Relaxed structures: Fm-3m Al(111) on P3121 BaZnO2(0001)

8 cells of Al(111) on 2 of BaZnO2(0001), with [10-1] along [11-20]; the film is strained by +4.2% and +4.2% in the plane and −3.1% along its normal. The learned potential PET-MAD placed the film on the substrate, for up to three pairs of terminations. DFT then relaxed up to 6 Å on each side of the interface, with the rest of the substrate held and the rest of the film rigid, and the same atoms of each slab alone.

The interface (Al48Ba18O36Zn18), relaxed in r2SCAN+rVV10:
120
Lattice="5.8628 0 0 0 10.1546 0 0 0 46.08" pbc="T T F"
Ba 5.31 4.642 6.888
O 0.477 2.327 6.961
Ba 1.732 0.103 7.12
O 0.627 8.069 7.499
O 3.474 3.701 7.955
Zn 1.759 3.035 8.216
Zn 4.928 8.237 8.423
O 3.646 9.53 8.808
O 0.676 4.419 9.111
Ba 4.808 1.912 9.259
Ba 1.965 6.718 9.332
O 1.623 1.456 9.532
O 4.551 6.75 9.64
Zn 5.265 5.138 10.421
Zn 2.476 10.129 10.382
O 1.669 8.636 11.264
O 4.51 3.641 11.357
Ba 1.891 3.332 11.509
Ba 4.895 8.448 11.643
O 3.77 0.65 11.778
O 0.812 5.743 11.808
Zn 4.647 2.105 12.658
Zn 1.716 7.182 12.658
O 0.509 2.146 13.496
O 3.44 7.223 13.496
Ba 2.027 0 13.775
Ba 4.959 5.077 13.775
O 3.44 2.932 14.053
O 0.509 8.009 14.053
Zn 1.716 2.972 14.892
Zn 4.647 8.05 14.892
O 0.819 4.445 15.73
O 3.75 9.522 15.73
Ba 4.849 1.756 16.009
Ba 1.918 6.833 16.009
O 1.604 1.513 16.287
O 4.535 6.591 16.287
Zn 2.43 0 17.125
Zn 5.362 5.077 17.125
O 4.535 3.564 17.964
O 1.604 8.641 17.964
Ba 1.918 3.322 18.242
Ba 4.849 8.399 18.242
O 3.75 0.632 18.521
O 0.819 5.71 18.521
Zn 4.647 2.105 19.359
Zn 1.716 7.182 19.359
O 0.509 2.146 20.198
O 3.44 7.223 20.198
Ba 2.027 0 20.476
Ba 4.959 5.077 20.476
O 3.44 2.932 20.754
O 0.509 8.009 20.754
Zn 1.721 2.958 21.604
Zn 4.652 8.035 21.607
O 0.858 4.399 22.523
Ba 4.869 1.615 22.611
Ba 1.93 6.753 22.605
O 3.731 9.428 22.556
O 1.642 1.444 22.934
O 4.556 6.501 22.916
Zn 5.262 4.997 23.867
Zn 2.276 10.106 23.954
O 4.607 3.306 24.467
O 1.517 8.43 24.473
Ba 2.027 3.321 24.86
Ba 4.811 8.366 24.88
O 3.372 0.75 25.43
O 0.382 5.813 25.406
Zn 4.951 2.205 26.016
Zn 1.809 7.237 25.976
Al 5.785 5.55 27.109
Al 3.164 0.633 27.215
O 4.647 6.967 27.336
Al 0.295 0.976 27.86
Al 3.052 6.097 27.859
Al 4.227 3.518 28.133
Al 1.446 3.573 28.201
Al 4.672 8.587 28.228
Al 1.673 8.699 28.167
Al 1.486 5.364 30.247
Al 1.579 0.27 30.305
Al 4.471 0.297 30.27
Al 0.026 2.701 30.273
Al 4.483 5.299 30.288
Al 3.035 7.773 30.314
Al 2.962 2.734 30.354
Al 0.121 7.816 30.382
Al 1.538 1.899 32.561
Al 4.469 1.899 32.561
Al 0.072 4.438 32.561
Al 3.003 4.438 32.561
Al 1.538 6.977 32.561
Al 4.469 6.977 32.561
Al 0.072 9.515 32.561
Al 3.003 9.515 32.561
Al 0.072 1.053 34.786
Al 3.003 1.053 34.786
Al 1.538 3.592 34.786
Al 4.469 3.592 34.786
Al 0.072 6.13 34.786
Al 3.003 6.13 34.786
Al 1.538 8.669 34.786
Al 4.469 8.669 34.786
Al 1.539 0.207 37.003
Al 4.47 0.207 37.003
Al 0.073 2.746 37.003
Al 3.005 2.746 37.003
Al 1.539 5.284 37.003
Al 4.47 5.284 37.003
Al 0.073 7.823 37.003
Al 3.005 7.823 37.003
Al 1.537 1.895 39.262
Al 4.469 1.895 39.262
Al 0.071 4.434 39.262
Al 3.003 4.434 39.262
Al 1.537 6.972 39.262
Al 4.469 6.972 39.262
Al 0.071 9.511 39.262
Al 3.003 9.511 39.262

The strained slab of Fm-3m Al(111) alone (Al48), relaxed in r2SCAN+rVV10:
48
Lattice="5.8628 0 0 0 10.1546 0 0 0 25.6" pbc="T T F"
Al 0.061 1.082 7.155
Al 2.987 1.07 7.156
Al 1.516 3.616 7.154
Al 4.441 3.612 7.155
Al 0.061 6.147 7.155
Al 2.996 6.155 7.154
Al 1.541 8.686 7.155
Al 4.478 8.695 7.154
Al 1.526 0.229 9.446
Al 4.46 0.234 9.445
Al 0.056 2.772 9.446
Al 2.987 2.769 9.446
Al 1.526 5.309 9.446
Al 4.456 5.309 9.446
Al 0.063 7.845 9.446
Al 2.997 7.849 9.446
Al 1.525 1.934 11.689
Al 4.457 1.934 11.689
Al 0.06 4.473 11.689
Al 2.991 4.473 11.689
Al 1.525 7.011 11.689
Al 4.457 7.011 11.689
Al 0.06 9.55 11.689
Al 2.991 9.55 11.689
Al 0.06 1.088 13.914
Al 2.991 1.088 13.914
Al 1.525 3.627 13.914
Al 4.457 3.627 13.914
Al 0.06 6.165 13.914
Al 2.991 6.165 13.914
Al 1.525 8.704 13.914
Al 4.457 8.704 13.914
Al 1.527 0.242 16.131
Al 4.458 0.242 16.131
Al 0.061 2.78 16.131
Al 2.992 2.78 16.131
Al 1.527 5.319 16.131
Al 4.458 5.319 16.131
Al 0.061 7.858 16.131
Al 2.992 7.858 16.131
Al 1.525 1.93 18.39
Al 4.456 1.93 18.39
Al 0.059 4.468 18.39
Al 2.99 4.468 18.39
Al 1.525 7.007 18.39
Al 4.456 7.007 18.39
Al 0.059 9.546 18.39
Al 2.99 9.546 18.39

The interface (Al48Ba18O36Zn18), relaxed in r2SCAN+rVV10:
120
Lattice="5.8628 0 0 0 10.1546 0 0 0 46.08" pbc="T T F"
Ba 2.254 0.129 6.503
O 3.331 2.409 6.768
O 0.81 8.397 7.095
Zn 2.039 3.201 7.705
Zn 5.075 8.2 7.908
O 3.73 9.442 8.375
O 0.964 4.343 8.592
Ba 4.883 1.852 8.716
Ba 2.026 6.802 8.694
O 1.532 1.399 8.863
O 4.649 6.717 9.092
Zn 5.415 5.117 9.797
Zn 2.407 10.13 9.772
O 4.557 3.622 10.68
O 1.649 8.645 10.704
Ba 1.922 3.298 10.964
Ba 4.873 8.479 11.05
O 3.71 0.707 11.16
O 0.862 5.687 11.261
Zn 4.647 2.105 12.064
Zn 1.716 7.182 12.064
O 0.509 2.146 12.902
O 3.44 7.223 12.902
Ba 2.027 0 13.18
Ba 4.959 5.077 13.18
O 3.44 2.932 13.459
O 0.509 8.009 13.459
Zn 1.716 2.972 14.297
Zn 4.647 8.05 14.297
O 0.819 4.445 15.136
O 3.75 9.522 15.136
Ba 4.849 1.756 15.414
Ba 1.918 6.833 15.414
O 1.604 1.513 15.693
O 4.535 6.591 15.693
Zn 2.43 0 16.531
Zn 5.362 5.077 16.531
O 4.535 3.564 17.37
O 1.604 8.641 17.37
Ba 1.918 3.322 17.648
Ba 4.849 8.399 17.648
O 3.75 0.632 17.926
O 0.819 5.71 17.926
Zn 4.647 2.105 18.765
Zn 1.716 7.182 18.765
O 0.509 2.146 19.603
O 3.44 7.223 19.603
Ba 2.027 0 19.882
Ba 4.959 5.077 19.882
O 3.44 2.932 20.16
O 0.509 8.009 20.16
Zn 1.714 2.922 20.995
Zn 4.672 8.129 21.007
O 0.878 4.444 21.782
O 3.692 9.519 21.917
Ba 2.018 6.813 22.097
Ba 4.764 1.803 22.174
O 1.537 1.435 22.395
O 4.659 6.78 22.455
Zn 5.442 5.15 23.026
Zn 2.353 10.118 23.349
O 4.167 3.878 23.651
O 1.574 8.534 24.093
Ba 1.843 3.066 24.358
Ba 4.845 8.58 24.38
O 3.708 0.848 24.569
O 0.874 5.655 24.6
Zn 1.748 7.135 25.438
Ba 4.691 4.836 25.847
Zn 4.292 1.295 26.295
O 0.083 2.475 26.341
O 3.483 7.171 26.253
Al 3.402 7.451 27.993
Al 0.445 2.396 28.055
Al 3.265 2.449 28.448
Al 0.482 7.451 28.374
Al 4.849 9.918 28.419
Al 1.899 9.954 28.425
Al 1.861 4.917 28.564
Al 4.817 4.958 28.907
Al 4.871 1.55 30.612
Al 1.897 1.512 30.68
Al 1.952 6.677 30.682
Al 0.461 9.161 30.691
Al 3.378 9.173 30.681
Al 0.481 3.994 30.811
Al 3.298 4.028 30.825
Al 4.833 6.76 30.784
Al 0.438 0.707 32.975
Al 3.369 0.707 32.975
Al 1.903 3.245 32.975
Al 4.835 3.245 32.975
Al 0.438 5.784 32.975
Al 3.369 5.784 32.975
Al 1.903 8.323 32.975
Al 4.835 8.323 32.975
Al 0.438 2.399 35.2
Al 3.369 2.399 35.2
Al 1.903 4.938 35.2
Al 4.835 4.938 35.2
Al 0.438 7.476 35.2
Al 3.369 7.476 35.2
Al 1.903 10.015 35.2
Al 4.835 10.015 35.2
Al 1.905 1.553 37.417
Al 4.836 1.553 37.417
Al 0.439 4.092 37.417
Al 3.37 4.092 37.417
Al 1.905 6.63 37.417
Al 4.836 6.63 37.417
Al 0.439 9.169 37.417
Al 3.37 9.169 37.417
Al 0.437 0.703 39.676
Al 3.368 0.703 39.676
Al 1.903 3.241 39.676
Al 4.834 3.241 39.676
Al 0.437 5.78 39.676
Al 3.368 5.78 39.676
Al 1.903 8.318 39.676
Al 4.834 8.318 39.676

The interface (Al48Ba18O36Zn18), relaxed in r2SCAN+rVV10:
120
Lattice="5.8628 0 0 0 10.1546 0 0 0 46.08" pbc="T T F"
O 5.829 4.322 6.597
O 3.321 9.894 6.691
Zn 1.423 3.203 6.767
Zn 3.98 8.304 6.823
O 2.862 4.275 7.236
Ba 4.511 1.972 7.304
Ba 1.396 6.399 7.372
O 4.568 6.869 7.644
O 1.214 1.614 7.774
Zn 4.553 4.903 7.942
Zn 2.217 0.091 8.363
O 1.621 8.682 9.273
O 4.619 3.694 9.472
O 3.691 0.719 9.734
Ba 1.882 3.459 9.759
O 0.877 5.792 9.821
Ba 4.9 8.518 9.791
Zn 4.649 2.127 10.663
Zn 1.766 7.203 10.651
O 0.509 2.146 11.554
O 3.44 7.223 11.554
Ba 2.027 0 11.833
Ba 4.959 5.077 11.833
O 3.44 2.932 12.111
O 0.509 8.009 12.111
Zn 1.716 2.972 12.949
Zn 4.647 8.05 12.949
O 0.819 4.445 13.788
O 3.75 9.522 13.788
Ba 4.849 1.756 14.066
Ba 1.918 6.833 14.066
O 1.604 1.513 14.345
O 4.535 6.591 14.345
Zn 2.43 0 15.183
Zn 5.362 5.077 15.183
O 4.535 3.564 16.022
O 1.604 8.641 16.022
Ba 1.918 3.322 16.3
Ba 4.849 8.399 16.3
O 3.75 0.632 16.578
O 0.819 5.71 16.578
Zn 4.647 2.105 17.417
Zn 1.716 7.182 17.417
O 0.509 2.146 18.256
O 3.44 7.223 18.256
Ba 2.027 0 18.534
Ba 4.959 5.077 18.534
O 3.44 2.932 18.812
O 0.509 8.009 18.812
Zn 1.716 2.972 19.651
Zn 4.647 8.05 19.651
O 0.856 4.452 20.499
O 3.711 9.459 20.557
Ba 4.881 1.671 20.668
Ba 1.896 6.885 20.842
O 4.499 6.522 20.929
O 1.666 1.515 21.061
Zn 5.262 5.031 21.839
Zn 2.446 0.003 21.951
O 4.616 3.408 22.659
Ba 2.046 3.6 22.882
O 1.615 8.719 22.946
Ba 4.79 8.136 23.107
O 0.595 5.853 23.176
O 3.753 0.586 23.431
Zn 5.007 1.855 23.847
O 3.43 6.193 24.072
Zn 1.782 7.042 24.206
O 0.685 2.322 24.688
Ba 1.824 0.139 25.133
Ba 5.166 4.913 25.146
O 0.631 7.711 25.653
Al 0.625 7.639 27.397
Al 5.033 0.019 28.297
Al 0.631 2.582 28.291
Al 3.565 2.577 28.257
Al 2.094 5.154 28.3
Al 3.55 7.661 28.268
Al 5.078 5.194 28.488
Al 2.068 10.145 28.482
Al 5.068 8.47 30.541
Al 0.612 0.893 30.607
Al 3.588 0.89 30.598
Al 2.108 3.422 30.571
Al 5.031 3.405 30.604
Al 0.672 6.003 30.608
Al 3.553 5.988 30.599
Al 2.095 8.455 30.602
Al 2.108 1.714 32.831
Al 5.039 1.714 32.831
Al 0.642 4.253 32.831
Al 3.573 4.253 32.831
Al 2.108 6.791 32.831
Al 5.039 6.791 32.831
Al 0.642 9.33 32.831
Al 3.573 9.33 32.831
Al 2.108 0.021 35.056
Al 5.039 0.021 35.056
Al 0.642 2.56 35.056
Al 3.573 2.56 35.056
Al 2.108 5.099 35.056
Al 5.039 5.099 35.056
Al 0.642 7.637 35.056
Al 3.573 7.637 35.056
Al 0.643 0.868 37.274
Al 3.575 0.868 37.274
Al 2.109 3.406 37.274
Al 5.04 3.406 37.274
Al 0.643 5.945 37.274
Al 3.575 5.945 37.274
Al 2.109 8.483 37.274
Al 5.04 8.483 37.274
Al 2.107 1.718 39.532
Al 5.038 1.718 39.532
Al 0.641 4.257 39.532
Al 3.573 4.257 39.532
Al 2.107 6.795 39.532
Al 5.038 6.795 39.532
Al 0.641 9.334 39.532
Al 3.573 9.334 39.532
